Relaxed crystal structures

Na3LiMn2O6 (C2/m), relaxed in r2SCAN+U:
{"group": "C2/m", "cell": {"a": 5.06, "b": 8.766, "c": 5.525, "beta": 107.86}, "sites": [["Li", "2a", 0, 0, 0], ["Na", "2d", 0, 0.5, 0.5], ["Na", "4h", 0, 0.1582, 0.5], ["Mn", "4g", 0, 0.3328, 0], ["O", "4i", 0.7075, 0, 0.1963], ["O", "8j", 0.2458, 0.1798, 0.1975]]}

Na3Mn2SbO6 (C2/m), relaxed in r2SCAN+U:
{"group": "C2/m", "cell": {"a": 5.509, "b": 9.512, "c": 5.685, "beta": 109.17}, "sites": [["Sb", "2a", 0, 0, 0], ["Na", "2d", 0, 0.5, 0.5], ["Na", "4h", 0, 0.1715, 0.5], ["Mn", "4g", 0, 0.3337, 0], ["O", "4i", 0.7647, 0, 0.2059], ["O", "8j", 0.2224, 0.153, 0.21]]}

Li3Mn2OsO6 (C2/m), relaxed in r2SCAN+U:
{"group": "C2/m", "cell": {"a": 5.301, "b": 9.188, "c": 5.17, "beta": 109.93}, "sites": [["Os", "2a", 0, 0, 0], ["Li", "2d", 0, 0.5, 0.5], ["Li", "4h", 0, 0.1563, 0.5], ["Mn", "4g", 0, 0.3322, 0], ["O", "4i", 0.7676, 0, 0.2312], ["O", "8j", 0.2315, 0.1535, 0.2375]]}

Li3Mn2ReO6 (C2/m), relaxed in r2SCAN+U:
{"group": "C2/m", "cell": {"a": 5.363, "b": 9.062, "c": 5.207, "beta": 111.15}, "sites": [["Re", "2a", 0, 0, 0], ["Li", "2d", 0, 0.5, 0.5], ["Li", "4h", 0, 0.1702, 0.5], ["Mn", "4g", 0, 0.3271, 0], ["O", "4i", 0.7699, 0, 0.2176], ["O", "8j", 0.2382, 0.1557, 0.2455]]}

Na3Mn2OsO6 (C2/m), relaxed in r2SCAN+U:
{"group": "C2/m", "cell": {"a": 5.448, "b": 9.405, "c": 5.629, "beta": 109.11}, "sites": [["Os", "2a", 0, 0, 0], ["Na", "2d", 0, 0.5, 0.5], ["Na", "4h", 0, 0.1698, 0.5], ["Mn", "4g", 0, 0.3334, 0], ["O", "4i", 0.7622, 0, 0.2047], ["O", "8j", 0.223, 0.1539, 0.2087]]}

Li3NiMn2O6 (C2), relaxed in r2SCAN+U:
{"group": "C2", "cell": {"a": 5.139, "b": 8.601, "c": 5.13, "beta": 111.63}, "sites": [["Ni", "2a", 0, 0, 0], ["Mn", "2a", 0, 0.3278, 0], ["Mn", "2a", 0, 0.6617, 0], ["Li", "2b", 0, 0.4984, 0.5], ["Li", "2b", 0, 0.1667, 0.5], ["Li", "2b", 0, 0.8321, 0.5], ["O", "4c", 0.7259, 0.9941, 0.2268], ["O", "4c", 0.7583, 0.3238, 0.2134], ["O", "4c", 0.7312, 0.6766, 0.2419]]}

Mg3Mn2VO6 (C2/m), relaxed in PBE+U:
{"group": "C2/m", "cell": {"a": 5.31, "b": 9.192, "c": 5.39, "beta": 109.22}, "sites": [["V", "2a", 0, 0, 0], ["Mg", "2d", 0, 0.5, 0.5], ["Mg", "4h", 0, 0.1666, 0.5], ["Mn", "4g", 0, 0.3333, 0], ["O", "4i", 0.7594, 0, 0.2638], ["O", "8j", 0.2528, 0.1643, 0.2663]]}

Mg3Mn2VO6 (C2), relaxed in r2SCAN+U:
{"group": "C2", "cell": {"a": 5.267, "b": 9.159, "c": 5.296, "beta": 110.02}, "sites": [["V", "2a", 0, 0, 0], ["Mn", "2a", 0, 0.3356, 0], ["Mg", "2a", 0, 0.6671, 0], ["Mn", "2b", 0, 0.5, 0.5], ["Mg", "2b", 0, 0.168, 0.5], ["Mg", "2b", 0, 0.8334, 0.5], ["O", "4c", 0.7592, 0.0059, 0.2528], ["O", "4c", 0.7378, 0.3258, 0.2568], ["O", "4c", 0.7519, 0.67, 0.2514]]}

Mg3Mn2TiO6 (C2), relaxed in r2SCAN+U:
{"group": "C2", "cell": {"a": 5.286, "b": 9.227, "c": 5.309, "beta": 110.03}, "sites": [["Ti", "2a", 0, 0, 0], ["Mn", "2a", 0, 0.3347, 0], ["Mg", "2a", 0, 0.6666, 0], ["Mn", "2b", 0, 0.4999, 0.5], ["Mg", "2b", 0, 0.1685, 0.5], ["Mg", "2b", 0, 0.832, 0.5], ["O", "4c", 0.7601, 0.0056, 0.2537], ["O", "4c", 0.7392, 0.3232, 0.2573], ["O", "4c", 0.7543, 0.6724, 0.2529]]}
